Relaxed crystal structures

InTe2Se (P21/m), relaxed in rev-vdW-DF2:
{"group": "P2_1/m", "cell": {"a": 4.408, "b": 4.313, "c": 12.549, "beta": 90.29}, "sites": [["In", "2e", 0.1273, 0.25, 0.1162], ["Te", "2e", 0.229, 0.25, 0.3464], ["Te", "2e", 0.2716, 0.25, 0.6364], ["Se", "2e", 0.2709, 0.25, 0.9086]]}

Ba2PdGa (R3m), relaxed in rev-vdW-DF2:
{"group": "R3m", "cell": {"a": 4.542, "c": 24.926}, "sites": [["Ba", "3a", 0, 0, 0], ["Ba", "3a", 0, 0, 0.1691], ["Pd", "3a", 0, 0, 0.4177], ["Ga", "3a", 0, 0, 0.7512]]}

Ba (Fm-3m), relaxed in rev-vdW-DF2:
{"group": "Fm-3m", "cell": {"a": 6.199}, "sites": [["Ba", "4a", 0, 0, 0]]}

Sr2IrZn (R3m), relaxed in rev-vdW-DF2:
{"group": "R3m", "cell": {"a": 4.355, "c": 23.211}, "sites": [["Sr", "3a", 0, 0, 0], ["Sr", "3a", 0, 0, 0.1686], ["Ir", "3a", 0, 0, 0.4174], ["Zn", "3a", 0, 0, 0.751]]}

ZrS2 (P-3m1), relaxed in rev-vdW-DF2:
{"group": "P-3m1", "cell": {"a": 3.656, "c": 5.821}, "sites": [["Zr", "1a", 0, 0, 0], ["S", "2d", "1/3", "2/3", 0.2507]]}

Sr2IrZnH (R3m), relaxed in rev-vdW-DF2:
{"group": "R3m", "cell": {"a": 4.3, "c": 23.272}, "sites": [["Sr", "3a", 0, 0, 0], ["Sr", "3a", 0, 0, 0.1728], ["Ir", "3a", 0, 0, 0.4159], ["Zn", "3a", 0, 0, 0.7505], ["H", "3a", 0, 0, 0.8907]]}
